Relaxed structures from a DFT study of Ru on Al's site in ScAl7N8 (Cm)

They can include metastable forms and reference structures, such as a clean host or a free molecule. Learned potentials proposed many of the starting structures, and made any amorphous part.

A periodic cell (Al27N32RuSc4, charge -1, atomic moments summing to 1.7 μB), relaxed in r2SCAN:
64
Lattice="-5.0116 6.3218 5.4805 5.0116 6.3218 -5.4805 -5.0257 6.3218 -5.484" pbc="T T T"
Al -0.014 11.061 -8.204
N -0.629 9.479 -7.416
Al -2.509 9.448 -7.334
Ru -2.732 12.645 -7.317
N -0.54 12.645 -7.278
Al 0.026 6.323 -5.455
N 1.983 6.323 -5.471
Al -4.99 9.496 -5.459
N -3.04 9.485 -5.468
Sc 0.008 9.477 -5.483
N 2.072 9.52 -5.516
Sc -4.951 12.644 -5.468
Al -4.99 15.793 -5.459
N -3.04 15.804 -5.468
N -2.95 12.645 -5.182
Al -2.495 7.884 -4.552
Al 2.562 7.951 -4.582
N -0.625 7.806 -4.519
N -5.595 8.002 -4.505
N -5.608 10.973 -4.492
Al -2.445 11.046 -4.484
N -0.561 11.136 -4.476
Al -2.445 14.244 -4.484
N -5.608 14.316 -4.492
N -5.595 17.287 -4.505
N 1.87 4.498 -2.893
N 1.87 8.147 -2.893
Al 0.032 4.71 -2.775
Al 0.032 7.936 -2.775
N -3.084 4.75 -2.735
Al -5.026 7.906 -2.724
N -3.084 7.897 -2.735
Al -4.98 11.041 -2.738
N -3.079 11.022 -2.685
Al 0.044 11.084 -2.722
Al -4.98 14.249 -2.738
N -3.079 14.268 -2.685
N -0.52 6.323 -1.971
Al -7.52 9.52 -1.854
N -5.64 9.489 -1.935
N -0.637 12.644 -1.942
Al -2.444 3.188 -1.83
N -0.538 3.153 -1.818
Al -2.467 6.323 -1.845
Al -2.443 9.458 -1.83
N -0.537 9.493 -1.818
Al -7.445 12.644 -1.826
N -5.529 12.645 -1.828
Al -2.519 12.645 -1.85
Al -5.016 6.323 0.033
N -3.029 6.323 0
N -2.939 9.448 -0.036
Sc -5.003 9.49 -0.003
N -7.986 12.644 -0.016
Sc -0.017 12.645 -0.005
Al -2.461 4.74 0.942
Al -2.461 7.906 0.942
Al -2.45 11.016 0.899
Al -7.506 11.084 0.929
N -5.572 7.832 1.005
N -5.636 11.161 0.961
N -3.064 4.794 2.76
Al -4.967 7.883 2.759
N -3.064 7.851 2.76

A periodic cell (Al27N32RuSc4, charge -1, atomic moments summing to 3.5 μB), relaxed in r2SCAN:
64
Lattice="-5.0116 6.3218 5.4805 5.0116 6.3218 -5.4805 -5.0257 6.3218 -5.484" pbc="T T T"
Al 0.024 11.058 -8.21
N -0.638 9.487 -7.424
Ru -2.576 12.655 -7.367
Al -2.521 9.445 -7.329
N -0.323 12.664 -7.282
Al 0.027 6.322 -5.465
N 1.981 6.322 -5.46
Sc 4.993 6.323 -5.471
Al -4.992 9.494 -5.459
N -3.039 9.485 -5.468
Sc 0.002 9.489 -5.489
N 2.068 9.521 -5.508
Sc -4.982 12.655 -5.523
Al -4.994 15.8 -5.455
N -3.043 15.795 -5.47
N -2.982 12.624 -5.222
Al -2.48 7.888 -4.554
Al 2.551 7.951 -4.576
N -0.609 7.81 -4.531
N -5.605 8.007 -4.497
N -5.596 10.983 -4.502
Al -2.453 11.05 -4.481
N -0.568 11.146 -4.478
Al -2.463 14.218 -4.491
N -5.6 14.314 -4.496
N -5.611 17.287 -4.491
N 1.852 8.113 -2.862
N 1.829 4.529 -2.844
Al -0.024 4.732 -2.768
Al -0.01 7.905 -2.764
N -3.072 4.715 -2.749
Al -4.97 7.933 -2.735
N -3.061 7.934 -2.748
N -3.08 11.031 -2.68
Al -4.982 11.05 -2.744
Al 0.042 11.082 -2.723
Al -4.984 14.247 -2.741
N -3.083 14.252 -2.686
N -0.659 6.32 -1.99
N -5.648 9.492 -1.945
N -0.633 12.642 -1.93
N -0.543 3.145 -1.814
Al -2.444 3.173 -1.83
Al -2.547 6.323 -1.848
Al -7.53 9.521 -1.849
Al -2.436 9.472 -1.821
N -0.533 9.494 -1.814
Al -7.45 12.644 -1.823
N -5.535 12.647 -1.83
Al -2.515 12.642 -1.84
Al -4.973 6.327 0.044
N -3.014 6.323 0.028
N -2.946 9.45 -0.02
Sc -5.013 9.475 -0.008
N -7.986 12.642 -0.008
Al -2.449 4.744 0.945
Al -2.451 7.903 0.948
Al -2.469 11.019 0.925
Al -7.497 11.073 0.926
N -5.628 11.155 0.945
N -5.589 7.819 1.006
N -3.066 4.789 2.76
Al -4.974 7.882 2.759
N -3.069 7.853 2.761

A periodic cell (Al27N32RuSc4, charge +1), relaxed in r2SCAN:
64
Lattice="-5.0116 6.3218 5.4805 5.0116 6.3218 -5.4805 -5.0257 6.3218 -5.484" pbc="T T T"
Al 0.036 11.023 -8.236
N -0.632 9.481 -7.432
Ru -2.526 12.644 -7.353
Al -2.501 9.431 -7.318
N -0.486 12.644 -7.296
Al 0.026 6.322 -5.468
N 1.986 6.322 -5.476
Al -4.99 9.488 -5.467
N -3.036 9.484 -5.477
Sc -0.001 9.483 -5.495
N 2.068 9.495 -5.5
Al -4.99 15.8 -5.467
N -3.036 15.803 -5.478
N -2.942 12.644 -5.418
Al -2.474 7.882 -4.556
Al 2.569 7.93 -4.603
N -0.594 7.811 -4.513
N -5.601 7.997 -4.506
N -5.605 10.972 -4.505
Al -2.447 11.037 -4.515
N -0.578 11.149 -4.494
N -5.605 14.316 -4.504
Al -2.447 14.251 -4.515
N -5.601 17.291 -4.506
Al -0.024 4.736 -2.756
N 1.902 4.674 -2.785
Al -4.975 7.942 -2.756
Al -0.023 7.908 -2.756
N 1.902 7.97 -2.785
N -3.071 4.733 -2.738
N -3.071 7.912 -2.737
N -3.081 11.048 -2.729
Al -4.987 11.05 -2.746
Al 0.034 11.085 -2.735
Al -4.988 14.238 -2.746
N -3.081 14.24 -2.729
N -0.593 6.322 -1.953
N -5.643 9.485 -1.952
Al -2.507 12.644 -1.857
N -0.627 12.644 -1.945
Al -2.442 3.162 -1.836
N -0.528 3.155 -1.829
Al -2.498 6.322 -1.848
Al -7.512 9.535 -1.838
Al -2.441 9.482 -1.836
N -0.527 9.489 -1.829
Al -7.447 12.644 -1.836
N -5.534 12.644 -1.836
N -3.024 6.322 0.002
Sc -0.01 6.322 0.001
Sc -5.012 9.483 -0.015
N -2.944 9.472 -0.019
N -7.964 12.644 -0.018
Al -4.967 6.322 0.057
Al -2.46 4.73 0.934
Al -2.46 7.915 0.935
Al -2.443 11.036 0.878
Al -7.485 11.083 0.925
N -5.589 7.817 0.987
N -5.606 11.155 0.967
N -3.072 4.766 2.744
Al -4.978 7.881 2.745
N -3.072 7.878 2.744
Sc -5.004 6.322 5.466

A periodic cell (Al27N32RuSc4, charge +3, atomic moments summing to 1.7 μB), relaxed in r2SCAN:
64
Lattice="-5.0116 6.3218 5.4805 5.0116 6.3218 -5.4805 -5.0257 6.3218 -5.484" pbc="T T T"
Al 0.045 10.97 -8.264
N -0.643 9.479 -7.419
Al -2.497 9.396 -7.279
Ru -2.494 12.644 -7.33
N -0.573 12.644 -7.306
Al 0.016 6.323 -5.467
N 1.972 6.323 -5.474
Al -5.002 9.488 -5.464
N -3.048 9.475 -5.465
Sc 0.004 9.482 -5.485
N 2.07 9.488 -5.484
N -2.915 12.645 -5.512
Al -5.001 15.801 -5.463
N -3.048 15.815 -5.465
Al 2.575 7.912 -4.637
N -0.583 7.812 -4.494
Al -2.471 7.873 -4.543
N -5.611 7.992 -4.507
N -5.604 10.972 -4.496
Al -2.449 10.986 -4.492
N -0.599 11.153 -4.496
N -5.604 14.317 -4.496
Al -2.448 14.304 -4.492
N -5.611 17.298 -4.507
Al -4.967 7.997 -2.784
N -3.084 4.736 -2.723
Al -0.075 4.747 -2.737
N 1.94 4.757 -2.719
N -3.084 7.91 -2.723
Al -0.074 7.898 -2.736
N 1.941 7.888 -2.719
Al -4.996 11.061 -2.733
N -3.088 11.051 -2.731
Al 0.023 11.087 -2.728
Al -4.995 14.229 -2.733
N -3.088 14.239 -2.731
N -0.615 6.323 -1.926
N -5.654 9.489 -1.939
Al -2.511 12.645 -1.856
N -0.634 12.645 -1.941
Al -2.446 3.16 -1.825
N -0.522 3.164 -1.828
Al -2.517 6.323 -1.834
Al -2.446 9.486 -1.825
N -0.522 9.482 -1.828
Al -7.509 9.571 -1.799
Al -7.453 12.644 -1.835
N -5.544 12.645 -1.828
N -3.033 6.323 0.012
Sc -0.06 6.323 0.02
Sc -5.007 9.486 -0.004
N -2.942 9.48 -0.004
Sc -10.014 12.645 -0.024
N -7.95 12.645 -0.011
Al -4.95 6.323 0.11
Al -2.437 11.055 0.843
Al -2.461 4.722 0.947
Al -2.461 7.923 0.947
Al -7.482 11.094 0.937
N -5.61 7.814 0.984
N -5.595 11.155 0.986
N -3.083 4.757 2.747
N -3.083 7.888 2.747
Al -4.988 7.881 2.753

A periodic cell (Al27N32RuSc4, charge -3, atomic moments summing to 1.8 μB), relaxed in r2SCAN:
64
Lattice="-5.0116 6.3218 5.4805 5.0116 6.3218 -5.4805 -5.0257 6.3218 -5.484" pbc="T T T"
Sc -0.016 12.645 -10.958
Al 0.008 11.027 -8.215
N -0.622 9.461 -7.4
Al -2.505 9.466 -7.334
Ru -2.924 12.644 -7.336
N -0.063 12.645 -7.281
N -2.959 6.323 -5.485
Al 0.047 6.323 -5.451
Al -4.972 9.506 -5.469
N -3.022 9.479 -5.473
Sc 0.019 9.473 -5.457
N 2.083 9.528 -5.525
Al -4.971 15.783 -5.47
N -3.021 15.811 -5.473
N -3.006 12.645 -5.198
Al 2.564 7.954 -4.582
N -0.589 7.794 -4.51
Al -2.455 7.89 -4.536
N -5.595 8.006 -4.516
N -5.589 10.967 -4.492
Al -2.466 11.07 -4.509
N -0.575 11.138 -4.466
Al -2.466 14.219 -4.509
N -5.589 14.322 -4.492
N -5.595 17.283 -4.516
N 1.871 4.464 -2.923
N 1.871 8.181 -2.923
N -3.114 4.639 -2.795
N -3.114 8.006 -2.795
Al 0.043 4.885 -2.693
Al 0.044 7.76 -2.693
Al -5.003 7.94 -2.734
N -3.059 11.033 -2.686
Al -4.961 11.05 -2.749
Al 0.057 11.058 -2.717
Al -4.961 14.239 -2.749
N -3.059 14.256 -2.686
N -0.99 6.323 -1.979
Al -7.516 9.502 -1.853
N -5.634 9.507 -1.919
Al -2.493 12.645 -1.863
N -0.607 12.645 -1.939
Al -2.415 3.191 -1.842
N -0.517 3.169 -1.815
Al -2.84 6.323 -1.84
Al -2.415 9.455 -1.843
N -0.517 9.477 -1.815
Al -7.435 12.645 -1.817
N -5.519 12.645 -1.827
Sc -0.019 6.323 -0.147
N -2.929 9.439 -0.045
Sc -4.993 9.494 0.024
N -3.009 12.645 -0.012
Al -4.98 6.323 0.064
N -3.042 6.323 0.123
Al -2.447 11.014 0.899
Al -7.467 11.078 0.945
Al -2.437 4.74 0.959
N -5.586 7.829 1.014
Al -2.438 7.906 0.959
N -5.601 11.173 0.97
N -3.051 4.79 2.782
Al -4.955 7.909 2.763
N -3.051 7.855 2.782

A periodic cell (Al27N32RuSc4, charge -2, atomic moments summing to 2.6 μB), relaxed in r2SCAN:
64
Lattice="-5.0116 6.3218 5.4805 5.0116 6.3218 -5.4805 -5.0257 6.3218 -5.484" pbc="T T T"
Al 0.002 11.063 -8.2
N -0.633 9.478 -7.421
Al -2.517 9.467 -7.341
Ru -2.759 12.644 -7.252
N -0.334 12.645 -7.272
Sc -4.941 12.644 -5.558
Al 0.031 6.323 -5.464
N 1.987 6.323 -5.475
Sc 4.992 6.323 -5.474
Al -4.986 9.498 -5.459
N -3.037 9.487 -5.47
Sc 0.01 9.484 -5.485
N 2.075 9.528 -5.518
Al -4.986 15.791 -5.458
N -3.037 15.803 -5.471
N -2.964 12.645 -5.11
Al -2.485 7.889 -4.555
Al 2.554 7.954 -4.576
N -0.618 7.807 -4.536
N -5.602 8.004 -4.502
N -5.593 10.979 -4.502
Al -2.447 11.046 -4.472
N -0.559 11.137 -4.469
Al -2.446 14.243 -4.472
N -5.593 14.31 -4.502
N -5.602 17.285 -4.502
N 1.837 4.493 -2.911
N 1.837 8.152 -2.911
N -3.085 4.711 -2.759
Al 0.012 4.756 -2.76
N -3.085 7.935 -2.759
Al 0.013 7.889 -2.759
Al -5.009 7.904 -2.72
Al -4.976 11.043 -2.749
N -3.075 11.021 -2.668
Al 0.052 11.075 -2.719
Al -4.976 14.247 -2.749
N -3.076 14.268 -2.669
N -0.709 6.323 -2.009
Al -2.581 6.323 -1.852
Al -7.528 9.5 -1.861
N -5.644 9.489 -1.941
N -0.625 12.645 -1.938
Al -2.434 3.19 -1.831
N -0.533 3.154 -1.813
Al -2.433 9.455 -1.831
N -0.533 9.491 -1.813
Al -7.442 12.645 -1.824
N -5.526 12.645 -1.835
Al -2.509 12.645 -1.85
Al -4.991 6.323 0.036
N -3.02 6.323 0.036
N -2.936 9.439 -0.037
Sc -5.001 9.484 -0.005
N -7.988 12.645 -0.014
Al -2.443 4.745 0.944
Al -2.443 7.9 0.945
Al -2.458 11.013 0.904
Al -7.496 11.079 0.925
N -5.63 11.161 0.944
N -5.57 7.831 1.011
N -3.057 4.793 2.764
Al -4.96 7.893 2.761
N -3.058 7.852 2.764

A periodic cell (Al27N32RuSc4, atomic moments summing to 0.8 μB), relaxed in r2SCAN:
64
Lattice="-5.0116 6.3218 5.4805 5.0116 6.3218 -5.4805 -5.0257 6.3218 -5.484" pbc="T T T"
Al -0.003 11.052 -8.216
N -0.642 9.487 -7.424
Al -2.515 9.458 -7.331
Ru -2.662 12.646 -7.293
N -0.538 12.644 -7.269
Al 0.016 6.323 -5.464
N 1.973 6.323 -5.481
Al -4.997 9.495 -5.46
N -3.045 9.496 -5.473
Sc -0.006 9.479 -5.489
N 2.063 9.506 -5.503
Sc -4.993 12.644 -5.45
Al -4.997 15.794 -5.46
N -3.045 15.793 -5.473
N -2.944 12.644 -5.251
Al -2.497 7.886 -4.556
Al 2.56 7.932 -4.597
N -0.625 7.807 -4.518
N -5.601 7.998 -4.507
N -5.617 10.971 -4.492
Al -2.448 11.043 -4.478
N -0.572 11.137 -4.477
Al -2.447 14.246 -4.478
N -5.617 14.318 -4.492
N -5.602 17.291 -4.506
N 1.882 4.626 -2.857
N 1.882 8.021 -2.858
Al -0.002 4.729 -2.773
Al -0.001 7.917 -2.773
N -3.086 4.745 -2.733
Al -5.014 7.914 -2.735
N -3.086 7.9 -2.733
Al -4.993 11.041 -2.737
N -3.089 11.027 -2.694
Al 0.033 11.082 -2.724
Al -4.994 14.248 -2.736
N -3.089 14.262 -2.694
N -0.547 6.323 -1.948
Al -7.526 9.51 -1.851
N -5.653 9.48 -1.944
Al -2.524 12.644 -1.852
N -0.642 12.644 -1.945
Al -2.448 3.181 -1.827
N -0.535 3.161 -1.824
Al -2.483 6.323 -1.84
Al -2.447 9.465 -1.827
N -0.534 9.484 -1.824
Al -7.455 12.645 -1.83
N -5.542 12.644 -1.833
N -3.037 6.323 0.006
Sc -5.017 9.487 -0.009
N -2.949 9.462 -0.023
N -7.985 12.644 -0.018
Sc -0.012 12.645 -0.013
Al -5.004 6.322 0.052
Al -2.471 4.735 0.94
Al -2.471 7.911 0.94
Al -2.452 11.036 0.883
Al -7.509 11.081 0.925
N -5.583 7.83 1.003
N -5.636 11.16 0.962
N -3.076 4.771 2.756
Al -4.98 7.885 2.756
N -3.076 7.875 2.755

A periodic cell (Al27N32RuSc4, atomic moments summing to 2.6 μB), relaxed in r2SCAN:
64
Lattice="-5.0116 6.3218 5.4805 5.0116 6.3218 -5.4805 -5.0257 6.3218 -5.484" pbc="T T T"
Al 0.01 11.033 -8.219
N -0.646 9.484 -7.419
Al -2.528 9.46 -7.337
N -0.466 12.648 -7.272
Ru -2.516 12.659 -7.278
Al 0.017 6.322 -5.459
N 1.972 6.323 -5.476
Al -5.001 9.487 -5.462
N -3.052 9.486 -5.475
Sc -0.009 9.48 -5.486
N 2.057 9.511 -5.514
Sc -5.036 12.643 -5.451
Al -5.001 15.801 -5.462
N -3.051 15.801 -5.475
N -2.962 12.639 -5.291
Al -2.495 7.884 -4.558
Al 2.548 7.942 -4.591
N -0.623 7.808 -4.515
N -5.609 7.999 -4.5
N -5.616 10.965 -4.488
Al -2.462 11.033 -4.493
N -0.583 11.146 -4.482
N -5.616 14.323 -4.488
Al -2.464 14.251 -4.495
N -5.61 17.29 -4.5
N 1.871 4.588 -2.857
N 1.874 8.06 -2.864
Al 0.004 4.726 -2.765
Al 0.001 7.919 -2.766
N -3.083 4.741 -2.738
Al -4.998 7.938 -2.74
N -3.081 7.905 -2.738
Al -4.995 11.043 -2.73
N -3.092 11.031 -2.702
Al 0.028 11.085 -2.723
Al -4.997 14.246 -2.729
N -3.093 14.256 -2.703
N -0.563 6.323 -1.94
Al -7.537 9.509 -1.856
N -5.656 9.485 -1.938
N -0.644 12.645 -1.94
Al -2.45 3.177 -1.834
N -0.542 3.156 -1.823
Al -2.489 6.323 -1.847
Al -2.448 9.468 -1.831
N -0.539 9.489 -1.823
Al -7.461 12.644 -1.83
N -5.544 12.644 -1.83
Al -2.525 12.644 -1.849
N -3.018 6.322 0.009
Sc -5.02 9.486 -0.004
N -2.953 9.457 -0.031
N -7.99 12.644 -0.016
Sc -0.019 12.644 -0.007
Al -4.969 6.323 0.07
Al -2.469 4.726 0.946
Al -2.47 7.919 0.947
Al -2.465 11.027 0.896
Al -7.507 11.083 0.923
N -5.596 7.82 0.999
N -5.634 11.159 0.966
N -3.08 4.78 2.755
Al -4.984 7.883 2.757
N -3.08 7.865 2.756

A periodic cell (Al27N32RuSc4, charge +2, atomic moments summing to 0.9 μB), relaxed in r2SCAN:
64
Lattice="-5.0116 6.3218 5.4805 5.0116 6.3218 -5.4805 -5.0257 6.3218 -5.484" pbc="T T T"
Al 0.042 10.999 -8.249
N -0.64 9.481 -7.432
Al -2.503 9.423 -7.309
Ru -2.496 12.644 -7.322
N -0.516 12.644 -7.301
Al 0.025 6.322 -5.47
Al -4.995 9.485 -5.47
N -3.042 9.479 -5.48
Sc 0.003 9.479 -5.495
N 2.071 9.489 -5.495
N -2.901 12.644 -5.473
Al -4.995 15.803 -5.47
N -3.042 15.809 -5.48
Al -2.472 7.877 -4.554
Al 2.576 7.918 -4.62
N -0.588 7.811 -4.505
N -5.6 7.993 -4.508
N -5.6 10.973 -4.506
Al -2.445 11 -4.507
N -0.587 11.151 -4.501
N -5.601 14.315 -4.506
Al -2.445 14.288 -4.507
N -5.6 17.295 -4.508
N 1.914 4.734 -2.769
N 1.915 7.911 -2.769
Al -4.969 7.966 -2.768
N -3.074 4.733 -2.733
Al -0.045 4.743 -2.747
N -3.074 7.911 -2.733
Al -0.044 7.901 -2.746
N -3.084 11.048 -2.736
Al -4.992 11.054 -2.743
Al 0.03 11.085 -2.737
Al -4.993 14.234 -2.743
N -3.085 14.24 -2.737
N -5.651 9.485 -1.951
N -0.628 12.644 -1.951
N -0.603 6.322 -1.933
Al -2.507 12.644 -1.862
Al -2.44 3.161 -1.834
N -0.524 3.158 -1.833
Al -2.505 6.322 -1.845
Al -7.513 9.543 -1.829
Al -2.439 9.484 -1.834
N -0.523 9.486 -1.833
Al -7.448 12.644 -1.841
N -5.537 12.644 -1.836
N -3.025 6.322 0.004
Sc -0.028 6.322 0.009
Sc -5.009 9.487 -0.015
N -2.941 9.478 -0.014
N -7.956 12.644 -0.02
N -3.029 12.644 -0.003
Al -4.951 6.322 0.079
Al -2.458 4.724 0.935
Al -2.458 7.92 0.936
Al -2.436 11.048 0.86
Al -7.484 11.089 0.926
N -5.598 7.816 0.979
N -5.6 11.155 0.975
N -3.076 4.758 2.739
Al -4.982 7.881 2.744
N -3.076 7.886 2.739
Sc -4.996 6.322 5.458

A periodic cell (Al27N32RuSc4, charge +5), relaxed in r2SCAN:
64
Lattice="-5.0116 6.3218 5.4805 5.0116 6.3218 -5.4805 -5.0257 6.3218 -5.484" pbc="T T T"
Al 0.063 10.928 -8.294
N -0.654 9.48 -7.422
Al -2.503 9.364 -7.264
Ru -2.471 12.642 -7.314
N -0.628 12.645 -7.315
N -2.872 12.645 -5.55
Al 0.011 6.323 -5.473
N 1.961 6.323 -5.48
Al -5.009 9.495 -5.469
N -3.055 9.468 -5.464
Sc 0.01 9.486 -5.489
N 2.076 9.491 -5.483
Al -5.009 15.795 -5.468
N -3.055 15.822 -5.464
Al 2.579 7.905 -4.678
N -0.573 7.814 -4.494
Al -2.466 7.866 -4.546
N -5.617 7.991 -4.512
Al -2.455 10.945 -4.464
N -5.596 10.973 -4.495
N -0.614 11.157 -4.501
N -5.596 14.316 -4.496
Al -2.455 14.343 -4.463
N -5.618 17.299 -4.512
Al -4.947 8.04 -2.814
N -3.083 4.738 -2.724
Al -0.122 4.752 -2.733
N 1.985 4.808 -2.687
N 1.987 7.836 -2.685
N -3.081 7.908 -2.724
Al -0.122 7.893 -2.733
N -3.092 11.044 -2.72
Al -4.996 11.074 -2.734
Al 0.019 11.092 -2.72
Al -4.997 14.215 -2.734
N -3.093 14.246 -2.719
N -0.622 6.323 -1.917
N -5.664 9.487 -1.941
Al -2.513 12.645 -1.859
N -0.638 12.645 -1.939
Al -2.449 3.162 -1.82
N -0.515 3.168 -1.832
Al -2.525 6.323 -1.827
Al -2.448 9.485 -1.82
N -0.514 9.477 -1.831
Al -7.513 9.604 -1.783
Al -7.456 12.645 -1.846
N -5.55 12.645 -1.827
N -3.031 6.323 0.015
Sc -0.065 6.323 0.024
Sc -5.001 9.482 -0.008
N -2.936 9.476 -0.004
Sc -10.004 12.645 -0.028
N -7.937 12.645 -0.017
Al -4.923 6.323 0.156
Al -2.434 11.063 0.802
Al -2.453 4.721 0.949
Al -2.453 7.925 0.949
Al -7.478 11.101 0.935
N -5.626 7.81 0.979
N -5.585 11.153 0.986
N -3.091 4.757 2.738
N -3.091 7.888 2.738
Al -4.992 7.875 2.76

A periodic cell (Al27N32RuSc4, charge +4, atomic moments summing to 0.8 μB), relaxed in r2SCAN:
64
Lattice="-5.0116 6.3218 5.4805 5.0116 6.3218 -5.4805 -5.0257 6.3218 -5.484" pbc="T T T"
Al 0.049 10.954 -8.273
N -0.656 9.478 -7.425
Al -2.508 9.381 -7.272
Ru -2.478 12.647 -7.316
N -0.598 12.646 -7.311
Al 0.011 6.324 -5.464
N 1.965 6.323 -5.476
Al -5.007 9.487 -5.466
N -3.055 9.473 -5.465
Sc 0.006 9.48 -5.49
N 2.07 9.489 -5.477
N -2.863 12.645 -5.527
Al -5.006 15.804 -5.464
N -3.054 15.819 -5.464
Al 2.579 7.908 -4.652
N -0.581 7.814 -4.489
Al -2.474 7.874 -4.54
N -5.611 7.99 -4.506
N -5.598 10.976 -4.499
Al -2.454 10.958 -4.474
N -0.608 11.152 -4.5
N -5.599 14.315 -4.5
Al -2.454 14.331 -4.475
N -5.612 17.302 -4.507
Al -4.962 8.017 -2.793
N -3.086 4.735 -2.717
Al -0.098 4.751 -2.728
N 1.949 4.8 -2.713
N 1.95 7.85 -2.714
N -3.085 7.911 -2.717
Al -0.099 7.897 -2.728
N -3.092 11.048 -2.723
Al -4.998 11.069 -2.735
Al 0.018 11.088 -2.721
Al -4.999 14.222 -2.735
N -3.093 14.245 -2.724
N -0.623 6.324 -1.913
N -5.668 9.492 -1.944
Al -2.514 12.646 -1.855
N -0.638 12.645 -1.943
Al -2.447 3.16 -1.815
N -0.523 3.167 -1.829
Al -2.525 6.323 -1.827
Al -2.447 9.487 -1.817
N -0.523 9.481 -1.827
Al -7.519 9.589 -1.79
Al -7.455 12.646 -1.837
N -5.547 12.645 -1.825
N -3.037 6.324 0.017
Sc -0.047 6.323 0.025
Sc -5.005 9.489 -0.01
N -2.941 9.48 0.002
Sc -10.01 12.646 -0.028
N -7.942 12.646 -0.01
Al -4.935 6.324 0.139
Al -2.433 11.061 0.829
Al -2.455 4.723 0.948
Al -2.456 7.925 0.948
Al -7.486 11.097 0.941
N -5.619 7.817 0.981
N -5.593 11.154 0.992
N -3.09 4.759 2.743
N -3.09 7.888 2.743
Al -4.994 7.881 2.76

A periodic cell (Al27N32RuSc4, charge -5), relaxed in r2SCAN:
64
Lattice="-5.0116 6.3218 5.4805 5.0116 6.3218 -5.4805 -5.0257 6.3218 -5.484" pbc="T T T"
Al -0.165 11.092 -8.163
N -0.595 9.403 -7.431
Al -2.515 9.611 -7.301
Ru -2.705 12.041 -7.35
N -0.213 12.715 -7.238
Al -4.978 9.509 -5.453
Sc -0.023 9.506 -5.495
N 2.042 9.507 -5.471
Al -5.001 15.779 -5.486
N -3.056 15.837 -5.455
Al 0.029 6.328 -5.45
N -3.064 9.354 -5.413
N -2.908 12.779 -5.271
Al -2.455 11.091 -4.754
Al -2.467 7.845 -4.525
N -0.59 7.813 -4.524
Al 2.522 7.901 -4.478
N -5.637 8.032 -4.459
N -5.6 10.988 -4.482
N -0.557 11.178 -4.473
N -5.559 14.282 -4.523
Al -2.426 14.301 -4.498
N -5.547 17.289 -4.548
N 1.634 4.085 -3.256
N -3.116 7.963 -2.781
N 1.856 8.123 -2.803
N -3.051 11.053 -2.783
Al -4.958 14.216 -2.773
N -3.166 4.698 -2.723
Al 0.042 7.85 -2.74
Al -5.019 7.964 -2.684
Al -4.95 11.045 -2.741
Al 0.062 11.092 -2.731
N -3.06 14.265 -2.697
Al 0.071 4.861 -2.647
N -0.888 6.41 -1.969
Al -2.407 9.476 -1.924
N -0.509 9.51 -1.86
Al -2.491 12.643 -1.905
N -0.603 12.667 -1.94
Al -2.473 3.194 -1.803
N -0.591 3.152 -1.765
Al -2.745 6.348 -1.815
Al -7.504 9.492 -1.811
N -5.604 9.535 -1.836
Al -7.438 12.641 -1.803
N -5.52 12.632 -1.824
Sc 0.117 6.269 -0.174
N -2.809 9.426 -0.143
N -3.031 12.644 -0.052
Sc -0.025 0.045 0.02
N -8.003 12.631 0
N -3.052 6.328 0.106
Al -5.007 6.382 0.07
Sc -4.843 9.606 0.156
Al -2.393 11.065 0.915
Al -2.453 4.744 0.966
N -5.543 7.911 1.037
Al -2.411 7.924 0.962
Al -7.537 11.085 0.981
N -5.695 11.242 1.013
N -3.043 4.779 2.791
N -3.024 7.826 2.799
Al -4.914 7.957 2.789

A periodic cell (Al27N32RuSc4, charge -4, atomic moments summing to 1 μB), relaxed in r2SCAN:
64
Lattice="-5.0116 6.3218 5.4805 5.0116 6.3218 -5.4805 -5.0257 6.3218 -5.484" pbc="T T T"
Al -0.053 11.065 -8.184
N -0.599 9.443 -7.42
Al -2.5 9.592 -7.276
N -0.203 12.68 -7.268
Ru -2.808 12.15 -7.171
Al 0.042 6.322 -5.458
Al -4.969 9.509 -5.463
Sc -0.009 9.494 -5.48
N 2.056 9.528 -5.495
Al -4.98 15.789 -5.47
N -3.035 15.831 -5.461
N -3.055 9.361 -5.414
N -2.97 12.751 -5.144
Al -2.465 11.074 -4.678
Al -2.459 7.844 -4.523
N -0.586 7.8 -4.525
Al 2.528 7.945 -4.531
N -5.635 8.019 -4.489
N -5.602 10.977 -4.49
N -0.562 11.161 -4.469
N -5.58 14.313 -4.512
Al -2.438 14.292 -4.469
N -5.579 17.299 -4.527
N 1.807 4.307 -3.127
N -3.128 4.689 -2.753
N -3.12 7.964 -2.781
N 1.859 8.113 -2.848
Al -4.955 11.047 -2.754
Al -4.966 14.235 -2.764
Al 0.084 4.862 -2.662
Al 0.043 7.836 -2.734
Al -5.022 7.942 -2.717
N -3.057 11.038 -2.742
Al 0.053 11.086 -2.725
N -3.066 14.277 -2.673
N -0.896 6.388 -1.995
N -5.636 9.515 -1.9
Al -2.418 9.462 -1.903
Al -2.494 12.646 -1.898
N -0.607 12.665 -1.941
Al -2.442 3.202 -1.815
N -0.552 3.164 -1.796
Al -2.743 6.346 -1.829
Al -7.527 9.489 -1.846
N -0.516 9.502 -1.831
N -5.519 12.639 -1.831
Al -7.439 12.653 -1.815
Sc 0.068 6.284 -0.158
N -2.899 9.419 -0.117
Sc -0.01 0.035 0.01
Sc -4.954 9.54 0.05
N -7.983 12.626 -0.004
N -3.015 12.645 -0.033
Al -5.007 6.35 0.055
N -3.047 6.331 0.096
Al -2.422 10.998 0.811
Al -2.45 4.751 0.961
N -5.558 7.873 1.026
Al -2.43 7.92 0.966
Al -7.491 11.086 0.961
N -5.636 11.202 0.992
N -3.053 4.789 2.783
Al -4.927 7.937 2.776
N -3.034 7.865 2.797
